Relaxed point defects in CeBN2 (R-3c)

Each is one defect in a periodic cell, named by the atoms that it adds and removes. Nearby atoms may have rearranged, and its site needn't be the most stable one. Unless it was free, the lattice is the bulk crystal's, which may come from another functional.

One N vacancy (B24Ce24N47, net moment 25 μB), relaxed in r2SCAN:
95
Lattice="6.0629 -3.5004 -9.4824 0 7.0009 -9.4824 6.0629 3.5004 9.4824" pbc="T T T"
N 5.345 2.206 -13.646
B 6.81 2.228 -13.622
B 4.635 3.488 -13.633
N 7.572 3.479 -13.583
B 6.821 4.742 -13.619
N 5.352 4.767 -13.629
Ce 9.435 4.763 -12.486
Ce 5.476 0 -12.446
Ce 3.373 5.738 -12.406
N 4.616 0.988 -10.067
B 5.348 2.269 -10.073
N 6.816 2.251 -10.054
N 4.593 3.531 -10.095
B 7.528 3.534 -10.054
N 9.003 3.532 -10.086
B 5.343 4.789 -10.029
N 6.808 4.817 -10.01
N 4.597 6.066 -9.981
Ce 6.673 0.024 -8.891
Ce 8.858 5.78 -8.915
Ce 2.772 4.727 -8.836
B 5.378 -2.242 -7.697
N 6.858 -2.23 -7.666
N 4.643 -0.972 -7.7
Ce 3.338 1.22 -7.689
Ce 9.401 2.281 -7.72
N 10.705 4.473 -7.709
N 0.795 5.73 -7.743
B 11.44 5.742 -7.712
B 1.475 7.001 -7.704
Ce 5.612 7.001 -7.704
N 10.699 7.001 -7.704
N 7.549 0.949 -6.525
N 5.341 2.198 -6.521
B 6.807 2.223 -6.511
N 3.154 3.485 -6.509
B 4.628 3.482 -6.524
N 7.557 3.481 -6.489
B 6.805 4.738 -6.52
N 5.334 4.767 -6.549
N 7.55 6.015 -6.53
N 4.597 7.936 -5.428
N 2.94 -0.032 -5.323
Ce 5.494 -0.014 -5.324
N 10.679 2.512 -5.342
Ce 9.41 4.722 -5.329
Ce 3.37 5.72 -5.262
N 7.554 -0.979 -4.154
Ce 8.806 1.235 -4.167
Ce 2.73 2.236 -4.135
N 1.477 4.447 -4.146
Ce 6.687 7 -4.149
N 9.222 6.995 -4.147
B 5.355 2.244 -2.961
N 6.82 2.219 -2.963
N 4.594 3.5 -2.963
B 7.534 3.5 -2.963
N 9.006 3.5 -2.963
B 5.355 4.757 -2.966
N 6.82 4.782 -2.964
N 4.623 6.039 -2.986
N 4.623 0.962 -2.94
N 1.509 0.022 -1.826
Ce 6.687 0.001 -1.777
N 9.222 0.006 -1.779
B 10.697 0.012 -1.776
B 0.747 1.273 -1.787
N 11.408 1.294 -1.763
N 1.477 2.553 -1.781
Ce 2.73 4.765 -1.792
Ce 8.806 5.766 -1.76
N 7.554 7.98 -1.773
N 5.352 9.235 -1.78
B 6.821 9.26 -1.79
Ce 3.37 1.281 -0.665
Ce 9.41 2.278 -0.597
Ce 5.494 7.015 -0.602
N 7.55 0.986 0.603
N 5.334 2.233 0.622
B 6.805 2.263 0.594
N 3.154 3.516 0.583
B 4.628 3.519 0.597
N 7.557 3.52 0.562
N 5.341 4.802 0.595
B 6.807 4.778 0.584
N 7.549 6.051 0.598
Ce 2.772 2.273 2.909
Ce 8.858 1.221 2.989
Ce 6.673 6.977 2.964
B 5.343 2.212 4.102
N 6.808 2.183 4.083
B 7.528 3.466 4.128
B 5.348 4.732 4.146
N 6.816 4.749 4.128
N 4.593 3.47 4.169
